Relaxed structures from a DFT study of these cases:
- aniline adsorbed on hydroxylated hexagonal La2O3(0001), with 10.0 OH per nm²
- the reaction OH* + aniline → NHPh* + H2O on hydroxylated hexagonal La2O3(0001), with 10.0 OH per nm²
- the reaction aniline → NHPh* + H* (by N-H scission) on hydroxylated hexagonal La2O3(0001), with 10.0 OH per nm²

They can include metastable forms and reference structures, such as a clean host or a free molecule. Learned potentials proposed many of the starting structures, and made any amorphous part.

A slab (C6H17La36NO59), relaxed in r2SCAN+rVV10 with the first 45 atoms held:
119
Lattice="11.7859 0 0 -5.893 10.2069 0 0 0 32.5" pbc="T T F"
O 1.963 1.134 6
O 5.892 1.134 6
O 9.82 1.134 6
O -0.001 4.536 6
O 3.927 4.536 6
O 7.856 4.536 6
O -1.966 7.938 6
O 1.963 7.938 6
O 5.892 7.938 6
La -0.001 2.267 6.603
La 3.928 2.267 6.603
La 7.856 2.267 6.603
La -1.965 5.67 6.603
La 1.963 5.67 6.603
La 5.892 5.67 6.603
La -3.93 9.072 6.603
La -0.001 9.072 6.603
La 3.928 9.072 6.603
O 3.926 0 8.106
O 7.855 0 8.106
O 11.784 0 8.106
O 1.962 3.402 8.106
O 5.891 3.402 8.106
O 9.82 3.402 8.106
O -0.002 6.805 8.106
O 3.926 6.805 8.106
O 7.855 6.805 8.106
La 1.96 1.131 9.585
La 5.888 1.131 9.585
La 9.817 1.131 9.585
La -0.005 4.533 9.585
La 3.924 4.533 9.585
La 7.853 4.533 9.585
La -1.969 7.936 9.585
La 1.96 7.936 9.585
La 5.888 7.936 9.585
O -0.004 2.265 10.241
O 3.924 2.265 10.241
O 7.853 2.265 10.241
O -1.968 5.668 10.241
O 1.96 5.668 10.241
O 5.889 5.668 10.241
O -3.933 9.07 10.241
O -0.004 9.07 10.241
O 3.924 9.07 10.241
O 5.883 1.04 12.037
O 1.894 1.171 12.037
O 9.883 1.165 12.037
O 5.892 7.947 11.963
O 3.982 4.562 12.082
O 7.783 4.566 12.088
O -1.937 7.886 12.125
O 1.938 7.896 12.135
O 0.007 4.575 12.262
La -0.006 9.054 12.646
La 3.903 2.215 12.691
La 7.867 2.212 12.683
La -2.064 5.627 12.722
La 5.873 5.789 12.731
La -0.01 2.248 12.79
La 2.072 5.642 12.768
La -3.983 9.107 12.757
La 3.984 9.1 12.768
O 5.886 2.816 14.214
O -4.043 7.206 14.314
O 4.096 7.204 14.255
O 5.943 9.92 14.258
O 3.636 0.151 14.434
O 8.11 0.234 14.447
O 2.568 3.204 14.362
O 9.2 3.198 14.351
H 5.874 3.71 14.658
O -0.023 8.649 14.986
O -1.717 5.831 15.088
O -0.052 2.46 15.247
O 1.755 5.822 15.165
O 5.861 5.179 15.251
La 5.922 0.792 15.631
La 1.901 1.317 15.805
La 8.06 4.618 15.825
La 5.876 7.754 15.755
La -2.092 7.943 15.836
La 9.788 1.383 15.868
La 3.693 4.551 15.922
La 2.01 7.99 15.956
La 0.001 4.664 16.138
O 4.034 9.281 16.633
O 7.515 2.337 16.75
O 4.191 2.108 16.811
O -3.901 9.278 16.827
O 7.856 6.511 17.255
O 3.888 6.569 17.251
O -0.15 6.889 17.275
O -1.869 3.646 17.369
O 1.867 3.611 17.369
O 0.916 9.693 17.46
H 4.147 9.17 17.587
H -4.314 9.653 17.618
H 7.566 2.234 17.705
H 4.126 2.136 17.77
H -0.053 2.067 18.05
N 0.263 1.097 18.07
H -3.885 6.888 18.136
H -0.026 7.377 18.095
H 3.924 6.795 18.185
H 1.425 10 18.217
H 1.856 3.237 18.254
H -2.079 3.823 18.289
C 11.221 0.407 18.896
H 6.565 8.831 19.023
H 9.751 1.964 19.189
C 5.605 9.269 19.28
C 9.983 0.923 19.388
C 4.695 8.502 19.994
C 9.085 0.145 20.101
H 4.968 7.485 20.262
H 8.158 0.592 20.448
C 3.461 9.014 20.392
H 2.755 8.408 20.945

A slab (C6H17La36NO59), relaxed in r2SCAN+rVV10 with the first 45 atoms held:
119
Lattice="11.7859 0 0 -5.893 10.2069 0 0 0 32.5" pbc="T T F"
O 1.963 1.134 6
O 5.892 1.134 6
O 9.82 1.134 6
O -0.001 4.536 6
O 3.927 4.536 6
O 7.856 4.536 6
O -1.966 7.938 6
O 1.963 7.938 6
O 5.892 7.938 6
La -0.001 2.267 6.603
La 3.928 2.267 6.603
La 7.856 2.267 6.603
La -1.965 5.67 6.603
La 1.963 5.67 6.603
La 5.892 5.67 6.603
La -3.93 9.072 6.603
La -0.001 9.072 6.603
La 3.928 9.072 6.603
O 3.926 0 8.106
O 7.855 0 8.106
O 11.784 0 8.106
O 1.962 3.402 8.106
O 5.891 3.402 8.106
O 9.82 3.402 8.106
O -0.002 6.805 8.106
O 3.926 6.805 8.106
O 7.855 6.805 8.106
La 1.96 1.131 9.585
La 5.888 1.131 9.585
La 9.817 1.131 9.585
La -0.005 4.533 9.585
La 3.924 4.533 9.585
La 7.853 4.533 9.585
La -1.969 7.936 9.585
La 1.96 7.936 9.585
La 5.888 7.936 9.585
O -0.004 2.265 10.241
O 3.924 2.265 10.241
O 7.853 2.265 10.241
O -1.968 5.668 10.241
O 1.96 5.668 10.241
O 5.889 5.668 10.241
O -3.933 9.07 10.241
O -0.004 9.07 10.241
O 3.924 9.07 10.241
O 5.889 1.051 11.995
O 1.881 1.154 12.025
O 5.872 7.972 11.987
O 9.923 1.156 12.082
O 7.772 4.537 12.068
O 3.978 4.567 12.112
O 1.948 7.908 12.122
O 0.004 4.581 12.214
O -1.914 7.873 12.154
La 3.905 2.192 12.695
La 7.856 2.185 12.708
La -2.091 5.608 12.732
La 5.897 5.787 12.734
La -0.006 9.091 12.659
La 3.929 9.086 12.737
La 0.034 2.303 12.77
La 2.056 5.644 12.756
La -3.951 9.084 12.763
O -4.031 7.09 14.236
O 3.655 0.135 14.312
O 5.856 2.709 14.258
O 4.078 7.213 14.273
O 8.189 0.17 14.403
O 2.516 3.144 14.351
O 9.106 3.219 14.387
O -5.53 9.806 14.571
H 5.881 3.6 14.691
O 0.008 8.691 14.985
O -1.685 5.755 15.089
O 1.711 5.817 15.131
O -0.087 2.454 15.201
O 5.881 5.154 15.243
La 5.82 7.724 15.745
La -2.045 7.93 15.724
La 5.793 0.767 15.83
La 1.918 1.285 15.781
La 9.769 1.38 15.85
La 3.683 4.572 15.875
La 8.062 4.629 15.864
La 2.021 7.996 15.935
La 0.013 4.647 16.191
O 4.02 9.29 16.66
O 7.535 2.304 16.764
O 4.347 2.419 16.842
O -3.9 6.812 17.129
O -2.342 9.892 17.135
O 3.872 6.561 17.23
O -0.153 6.911 17.237
O 1.894 3.601 17.349
O -1.871 3.606 17.424
O 1.044 9.652 17.533
H 4.114 9.208 17.617
H 4.002 2.251 17.723
H 7.522 2.255 17.726
N 0.358 1.133 17.912
H -0.035 7.496 17.992
H -0.123 2.02 18.064
H -3.821 6.903 18.083
H -2.316 9.917 18.096
H 1.841 3.171 18.207
H 3.944 6.793 18.162
H 1.627 9.983 18.222
H -4.531 8.961 18.256
H 9.717 3.572 18.363
C 11.635 0.201 18.746
C 6.33 9.113 18.805
C 10.471 0.386 19.547
C 5.764 8.087 19.545
H 10.011 1.372 19.571
H 6.241 7.111 19.556
C 4.59 8.28 20.277
C 4.021 9.555 20.278
H 4.157 7.478 20.859
H 3.127 9.741 20.864
